Relaxed structures: R-3m RbYS2(0001) on Cmcm La3TaO7(110)

4 cells of RbYS2(0001) on 1 of La3TaO7(110), with [1-100] along [1-10]; the film is strained by −3.9% and −4.3% in the plane and +2.7% along its normal. The learned potential PET-MAD placed the film on the substrate, for up to three pairs of terminations. DFT then relaxed up to 6 Å on each side of the interface, with the rest of the substrate held and the rest of the film rigid, and the same atoms of each slab alone.

The interface (18 La, 42 O, 12 Rb, 24 S, 6 Ta and 12 Y atoms), relaxed in r2SCAN+rVV10:
114
Lattice="6.7355 0 0 0 7.7489 0 0 0 56" pbc="T T F"
La 0.929 7.46 7.258
O 6.369 5.897 7.547
O 6.348 1.553 7.749
La 4.2 2.221 7.791
O 3.185 0.122 8.059
O 2.893 4.067 8.127
La 5.823 5.717 9.731
O 1.021 7.399 9.679
O 2.501 1.979 9.8
O 4.817 3.411 9.852
Ta 2.781 3.961 10.022
Ta 2.958 0.047 10.059
La 6.725 1.91 10.14
O 4.858 0.313 10.328
O 0.909 4.203 10.257
O 3.28 5.848 10.352
O 2.607 0.252 11.978
O 2.892 3.675 12.031
O 6.103 5.85 12.13
O 6.365 1.937 12.477
La 1.692 5.812 12.671
La 5.055 0 13.128
La 5.055 3.875 13.128
La 1.682 1.937 13.584
O 3.745 5.812 13.778
O 3.96 1.937 14.098
O 0.796 4.141 14.313
O 0.796 7.482 14.313
O 0.15 1.937 15.844
O 5.224 4.141 15.868
O 5.224 7.482 15.868
La 3.366 5.812 16.083
Ta 0.423 0 16.249
Ta 0.423 3.875 16.249
La 4.216 1.937 16.415
O 2.358 0.267 16.63
O 2.358 3.608 16.63
O 0.696 5.812 16.654
O 0.05 0.267 18.185
O 0.05 3.608 18.185
O 3.622 5.812 18.401
O 3.837 1.937 18.72
La 5.9 5.812 18.915
La 2.527 0 19.371
La 2.527 3.875 19.371
La 5.89 1.937 19.827
O 1.17 5.784 20.091
O 1.447 1.996 20.342
O 4.845 7.59 20.437
O 4.901 4.024 20.524
O 2.683 7.539 21.984
O 2.742 4.181 22.211
O 4.316 1.969 22.435
La 0.97 5.872 22.4
Ta 4.638 7.697 22.415
Ta 4.662 3.939 22.463
O 5.191 5.83 22.474
O 6.534 0.371 22.624
La 1.688 1.948 22.666
O 6.593 3.616 22.87
O 4.16 7.476 24.332
O 4.494 4.143 24.529
O 1.324 5.578 24.829
O 1.22 2.166 24.957
La 0.003 3.808 25.433
Rb 6.654 0.009 25.593
La 3.373 5.813 25.616
Rb 3.636 1.895 25.744
S 2.307 3.894 27.948
S 5.646 5.758 27.929
S 5.728 1.962 28.032
S 2.343 7.694 27.978
Y 1.218 1.922 29.495
Y 4.555 3.86 29.534
Y 1.187 5.794 29.505
Y 4.573 7.734 29.512
S 0.079 7.733 31.043
S 3.443 1.915 31.058
S 0.08 3.859 31.053
S 3.434 5.803 31.058
Rb 5.683 1.922 33.414
Rb 2.316 3.859 33.414
Rb 5.683 5.796 33.414
Rb 2.316 7.734 33.414
S 1.194 1.922 35.783
S 4.562 3.86 35.783
S 1.194 5.797 35.783
S 4.562 7.734 35.783
Y 3.437 1.922 37.326
Y 0.069 3.859 37.326
Y 3.437 5.797 37.326
Y 0.069 7.734 37.326
S 5.682 1.922 38.87
S 2.314 3.859 38.87
S 5.682 5.797 38.87
S 2.314 7.734 38.87
Rb 1.193 1.922 41.238
Rb 4.561 3.859 41.238
Rb 1.193 5.796 41.238
Rb 4.561 7.734 41.238
S 3.446 1.923 43.579
S 0.06 3.86 43.572
S 3.446 5.797 43.579
S 0.06 7.734 43.572
Y 5.695 1.918 45.132
Y 2.297 3.857 45.12
Y 5.695 5.793 45.132
Y 2.297 7.731 45.12
S 1.177 1.922 46.657
S 4.563 3.858 46.66
S 1.177 5.797 46.657
S 4.563 7.733 46.66
Rb 3.42 1.919 48.753
Rb 3.42 5.794 48.753

The strained slab of R-3m RbYS2(0001) alone (12 Rb, 24 S and 12 Y atoms), relaxed in r2SCAN+rVV10:
48
Lattice="6.7355 0 0 0 7.7489 0 0 0 36" pbc="T T F"
Rb 3.476 2.191 6.611
Rb 0.104 7.477 6.611
S 2.354 0.011 8.629
S 5.722 1.902 8.631
S 2.301 3.907 8.698
S 5.668 5.754 8.697
Y 1.21 1.944 10.208
Y 4.559 3.861 10.213
Y 1.191 5.802 10.212
Y 4.577 7.718 10.207
S 0.081 0.001 11.746
S 3.448 1.911 11.746
S 0.072 3.862 11.753
S 3.439 5.8 11.753
Rb 5.683 1.925 14.112
Rb 2.315 3.862 14.112
Rb 5.683 5.799 14.112
Rb 2.315 7.736 14.112
S 1.194 1.925 16.481
S 4.561 3.862 16.481
S 1.194 5.8 16.481
S 4.561 7.737 16.481
Y 3.436 1.925 18.024
Y 0.069 3.862 18.024
Y 3.436 5.799 18.024
Y 0.069 7.737 18.024
S 5.681 1.925 19.568
S 2.313 3.862 19.568
S 5.681 5.799 19.568
S 2.313 7.737 19.568
Rb 1.193 1.925 21.936
Rb 4.56 3.862 21.936
Rb 1.193 5.799 21.936
Rb 4.56 7.736 21.936
S 3.445 1.925 24.277
S 0.06 3.862 24.27
S 3.445 5.8 24.277
S 0.06 7.737 24.27
Y 5.694 1.921 25.83
Y 2.297 3.859 25.818
Y 5.694 5.795 25.83
Y 2.297 7.734 25.818
S 1.176 1.925 27.355
S 4.562 3.861 27.358
S 1.176 5.8 27.355
S 4.562 7.735 27.358
Rb 3.419 1.922 29.451
Rb 3.419 5.796 29.451

The interface (18 La, 42 O, 12 Rb, 24 S, 6 Ta and 12 Y atoms), relaxed in r2SCAN+rVV10:
114
Lattice="6.7355 0 0 0 7.7489 0 0 0 56" pbc="T T F"
O 2.303 1.428 6.638
La 1.176 0.002 7.646
La 4.007 2.03 7.898
O 6.221 1.352 8.278
O 3.35 7.594 8.681
O 3.652 4.165 8.789
O 2.603 1.977 10.112
O 1.033 7.422 10.142
O 1.021 4.251 10.307
La 5.808 5.769 10.332
Ta 2.922 3.9 10.537
Ta 2.973 0.011 10.587
La 6.647 1.972 10.597
O 4.886 0.261 10.984
O 4.926 3.628 11.046
O 3.245 5.852 10.982
O 2.577 0.291 12.489
O 2.667 3.633 12.512
O 6.131 5.842 12.538
O 6.365 1.937 12.952
La 1.692 5.812 13.146
La 5.055 0 13.603
La 5.055 3.875 13.603
La 1.682 1.937 14.059
O 3.745 5.812 14.254
O 3.96 1.937 14.573
O 0.796 4.141 14.788
O 0.796 7.482 14.788
O 0.15 1.937 16.319
O 5.224 4.141 16.343
O 5.224 7.482 16.343
La 3.366 5.812 16.558
Ta 0.423 0 16.724
Ta 0.423 3.875 16.724
La 4.216 1.937 16.89
O 2.358 0.267 17.105
O 2.358 3.608 17.105
O 0.696 5.812 17.129
O 0.05 0.267 18.66
O 0.05 3.608 18.66
O 3.622 5.812 18.876
O 3.837 1.937 19.195
La 5.9 5.812 19.39
La 2.527 0 19.846
La 2.527 3.875 19.846
La 5.89 1.937 20.302
O 1.181 5.773 20.562
O 1.45 1.967 20.876
O 4.909 7.546 20.944
O 5.037 4.107 21.009
O 2.656 7.528 22.351
O 2.736 4.088 22.494
O 4.352 1.957 22.628
Ta 4.655 3.895 22.949
La 0.978 5.817 22.882
Ta 4.633 7.705 22.905
La 1.762 1.916 23.04
O 6.535 0.361 23.238
O 5.076 5.833 23.151
O 6.594 3.518 23.407
O 3.826 0.132 24.704
O 4.337 3.889 24.898
O 1.572 5.222 25.104
Rb 6.655 0.425 26.046
La 6.548 4.116 25.968
La 3.493 5.98 26.066
O 5.676 5.948 26.184
Rb 3.202 2.101 26.369
S 1.13 6.037 28.544
S 4.399 0.216 28.586
S 1.004 2.234 28.555
S 4.428 4.109 28.571
Y 6.671 0.23 30.069
Y 3.298 2.175 30.142
Y 6.674 4.144 30.123
Y 3.302 6.049 30.147
S 5.55 2.175 31.641
S 2.157 0.246 31.658
S 2.176 4.108 31.678
S 5.56 6.07 31.663
Rb 4.42 0.243 34.02
Rb 1.053 2.18 34.02
Rb 4.42 4.117 34.02
Rb 1.053 6.055 34.02
S 6.667 0.243 36.389
S 3.299 2.181 36.389
S 6.667 4.118 36.389
S 3.299 6.055 36.389
Y 2.174 0.243 37.932
Y 5.542 2.18 37.932
Y 2.174 4.118 37.932
Y 5.542 6.055 37.932
S 4.419 0.243 39.476
S 1.051 2.18 39.476
S 4.419 4.118 39.476
S 1.051 6.055 39.476
Rb 6.665 0.243 41.844
Rb 3.298 2.18 41.844
Rb 6.665 4.117 41.844
Rb 3.298 6.055 41.844
S 2.165 0.243 44.178
S 5.55 2.181 44.185
S 2.165 4.118 44.178
S 5.55 6.055 44.185
Y 4.402 0.241 45.726
Y 1.064 2.176 45.738
Y 4.402 4.115 45.726
Y 1.064 6.051 45.738
S 6.667 0.242 47.266
S 3.281 2.181 47.263
S 6.667 4.117 47.266
S 3.281 6.055 47.263
Rb 5.524 2.178 49.359
Rb 5.524 6.052 49.359
